Relaxed point defects in MgCdZn2O4 (I-42m)

Each is one defect in a periodic cell, named by the atoms that it adds and removes. Nearby atoms may have rearranged, and its site needn't be the most stable one. Unless it was free, the lattice is the bulk crystal's, which may come from another functional.

Zn in place of one O atom (Cd10Mg10O39Zn21, charge +2), loosely relaxed in r2SCAN:
80
Lattice="-4.715 0 9.1932 -9.43 4.715 0 -7.0725 -7.0725 -4.5966" pbc="T T T"
O -12.763 -3.493 -3.431
Zn -16.106 -1.952 -2.598
Zn -11.717 -4.763 -2.301
Zn -9.474 -2.272 -2.308
Zn -11.769 0.068 -2.315
Zn -7.134 -4.266 -2.211
Zn -13.689 -2.396 -2.207
O -8.148 -5.844 -1.338
O -10.44 -3.662 -1.261
O -15.262 -3.413 -1.345
O -8.339 -1.08 -1.216
O -3.588 -1.054 -1.226
O -10.492 1.107 -1.19
O -5.758 -3.54 -1.133
O -12.966 -1.029 -1.116
Mg -9.364 -4.761 -0.061
Mg -14.174 -4.633 -0.067
Cd -7.055 2.366 -0.052
Mg -9.399 0.004 0.015
Mg -4.701 0.005 -0.01
Cd -11.808 2.351 0.003
Cd -11.629 -2.368 0.061
Cd -7.092 -2.278 0.13
Mg -14.126 0.038 0.065
Cd -16.474 -2.334 0.271
O -10.497 -5.806 1.132
O -13.057 -3.596 1.149
O -8.354 -3.68 1.203
O -8.307 1.103 1.212
O -3.576 1.083 1.18
O -10.354 3.794 1.201
O -10.412 -1.086 1.289
O -15.209 -0.997 1.316
O -5.742 -1.037 1.267
O -13.031 1.123 1.265
Zn -11.742 -4.673 2.209
Zn -14.095 -2.351 2.282
Zn -4.729 -2.357 2.346
Zn -18.869 -2.306 2.283
Zn -11.744 0.006 2.277
Zn -7.06 0.004 2.322
Zn -2.441 -0.013 2.296
Zn -9.401 2.286 2.272
Zn -9.41 -2.456 2.374
Zn -16.579 0.021 2.403
O -12.958 -5.924 3.176
O -15.434 -3.402 3.302
O -12.799 -1.29 3.323
O -10.699 1.338 3.334
O -10.665 -3.568 3.447
O -8.137 -1.293 3.364
O -3.433 -1.249 3.39
O -15.433 1.283 3.399
O -6.009 1.341 3.351
O -17.703 -1.236 3.463
Cd -14.146 -4.679 4.523
Mg -11.738 -2.357 4.546
Mg -16.488 -2.324 4.539
Cd -14.128 -0.052 4.524
Cd -9.471 -0.024 4.53
Mg -7.144 -2.423 4.612
Cd -4.799 -0.01 4.604
Mg -11.787 2.364 4.591
Cd -9.729 -5.009 4.915
O -8.217 1.343 5.693
O -8.26 -3.53 5.796
O -12.931 -3.338 5.752
O -10.692 -1.299 5.812
O -6.049 -1.322 5.829
O -15.461 -1.241 5.806
O -12.843 1.214 5.757
O -10.739 3.434 5.838
Zn -7.19 0.038 6.739
Zn -14.143 2.25 6.777
Zn -9.387 -2.326 6.881
Zn -11.773 -0.023 6.88
Zn -9.445 2.34 6.893
O -13.045 3.553 7.83
O -10.495 1.058 7.952
Mg -4.956 -0.189 8.702

Zn in place of one O atom (Cd10Mg10O39Zn21, charge +4), loosely relaxed in r2SCAN:
80
Lattice="-4.715 0 9.1932 -9.43 4.715 0 -7.0725 -7.0725 -4.5966" pbc="T T T"
O -12.785 -3.489 -3.51
Zn -11.746 -4.754 -2.327
Zn -9.536 -2.299 -2.349
Zn -11.742 0.049 -2.328
Zn -7.319 -4.199 -2.129
Zn -13.655 -2.578 -2.136
Zn -16.528 -2.364 -1.663
O -8.29 -5.729 -1.323
O -10.486 -3.663 -1.268
O -15.173 -3.556 -1.327
O -8.373 -1.134 -1.281
O -5.785 -3.6 -1.244
O -13.025 -1.061 -1.247
O -3.554 -1.084 -1.206
O -10.493 1.108 -1.218
Mg -9.401 -0.021 -0.06
Cd -7.046 2.3 -0.073
Mg -9.427 -4.712 0.003
Cd -11.671 -2.344 0.018
Cd -7.062 -2.25 0.047
Mg -4.711 -0.039 -0.034
Mg -14.093 0.053 -0.049
Cd -11.754 2.346 0.025
Cd -16.457 -2.363 1.024
O -13.052 -3.599 1.139
O -3.639 1.127 1.103
O -10.52 -5.797 1.172
O -8.346 -3.611 1.191
O -5.738 -1.069 1.247
O -10.473 -1.036 1.212
O -8.283 1.013 1.158
O -13.034 1.115 1.209
O -15.076 -0.92 1.3
O -10.346 3.809 1.353
Zn -11.783 -4.685 2.208
Zn -2.578 0.036 2.231
Zn -9.373 2.135 2.22
Zn -19.014 -2.367 2.288
Zn -4.694 -2.362 2.299
Zn -13.949 -2.319 2.304
Zn -9.411 -2.301 2.263
Zn -11.769 0.024 2.262
Zn -7.033 -0.023 2.311
Zn -16.436 0.2 2.284
O -15.465 -3.377 3.148
O -17.567 -1.288 3.21
O -12.905 -5.915 3.278
O -10.709 -3.449 3.325
O -10.687 1.31 3.331
O -6.01 1.336 3.328
O -8.132 -1.287 3.367
O -12.783 -1.235 3.372
O -3.425 -1.244 3.359
O -15.393 1.343 3.422
Cd -9.21 -4.54 4.343
Cd -14.219 -4.642 4.449
Mg -16.487 -2.342 4.471
Mg -11.815 2.329 4.546
Mg -11.746 -2.344 4.562
Mg -7.039 -2.299 4.629
Cd -14.139 -0.025 4.564
Cd -9.469 -0.042 4.556
Cd -4.768 0.015 4.561
Mg -7.081 2.361 4.587
O -12.972 -3.361 5.691
O -8.179 1.272 5.745
O -8.15 -3.433 5.809
O -15.499 -1.261 5.751
O -10.686 -1.321 5.821
O -12.858 1.241 5.78
O -5.964 -1.252 5.856
O -10.828 3.328 5.884
Zn -11.814 -0.054 6.84
Zn -7.117 0.021 6.815
Zn -14.123 2.295 6.818
Zn -9.377 -2.31 6.888
Zn -9.464 2.18 6.899
O -10.53 0.972 7.943
O -13.083 3.589 7.975
Mg -4.98 -0.173 8.883

Zn in place of one O atom (Cd10Mg10O39Zn21, charge +3, atomic moments summing to 0.6 μB), loosely relaxed in r2SCAN:
80
Lattice="-4.715 0 9.1932 -9.43 4.715 0 -7.0725 -7.0725 -4.5966" pbc="T T T"
O -12.772 -3.5 -3.445
Zn -16.182 -2.02 -2.458
Zn -11.719 -4.768 -2.298
Zn -9.488 -2.273 -2.313
Zn -11.745 0.063 -2.305
Zn -7.202 -4.211 -2.153
Zn -13.649 -2.466 -2.162
O -8.147 -5.827 -1.32
O -10.446 -3.66 -1.261
O -15.254 -3.414 -1.333
O -5.755 -3.558 -1.16
O -8.341 -1.099 -1.222
O -12.99 -1.032 -1.151
O -3.572 -1.049 -1.214
O -10.483 1.11 -1.186
Mg -14.17 -4.653 -0.051
Cd -7.051 2.338 -0.062
Mg -9.382 -4.747 -0.038
Mg -9.389 -0.001 0.009
Mg -4.701 0.003 -0.007
Cd -11.818 2.329 0.002
Cd -11.634 -2.358 0.056
Cd -7.081 -2.27 0.131
Mg -14.126 0.034 0.054
Cd -16.483 -2.348 0.342
O -10.5 -5.806 1.145
O -13.061 -3.588 1.139
O -8.348 -3.67 1.206
O -8.299 1.09 1.212
O -3.582 1.089 1.179
O -10.352 3.805 1.214
O -10.427 -1.073 1.276
O -15.198 -0.996 1.308
O -5.738 -1.042 1.269
O -13.042 1.118 1.262
Zn -11.764 -4.677 2.191
Zn -14.088 -2.351 2.287
Zn -9.405 -2.418 2.341
Zn -4.727 -2.359 2.348
Zn -18.89 -2.329 2.275
Zn -11.754 0.008 2.279
Zn -7.053 -0.001 2.326
Zn -2.471 -0.008 2.298
Zn -9.398 2.255 2.266
Zn -16.549 0.037 2.379
O -12.952 -5.914 3.189
O -15.441 -3.407 3.28
O -12.811 -1.28 3.323
O -10.699 1.334 3.329
O -6.009 1.342 3.35
O -10.69 -3.53 3.406
O -17.674 -1.257 3.419
O -8.138 -1.291 3.367
O -3.433 -1.25 3.391
O -15.433 1.289 3.403
Cd -14.168 -4.68 4.51
Mg -16.481 -2.338 4.529
Mg -11.755 -2.345 4.544
Cd -14.135 -0.047 4.529
Cd -9.478 -0.029 4.534
Mg -7.108 -2.383 4.617
Cd -4.793 -0.004 4.6
Mg -11.795 2.349 4.585
Cd -9.553 -4.829 4.743
O -12.94 -3.352 5.74
O -8.219 1.333 5.698
O -8.214 -3.486 5.826
O -10.691 -1.314 5.812
O -15.471 -1.247 5.8
O -12.843 1.206 5.762
O -10.757 3.411 5.843
O -6.023 -1.304 5.854
Zn -7.188 0.043 6.742
Zn -14.125 2.247 6.783
Zn -9.383 -2.301 6.894
Zn -11.777 -0.039 6.875
Zn -9.453 2.32 6.893
O -10.496 1.037 7.944
O -13.041 3.558 7.859
Mg -5.009 -0.234 8.681
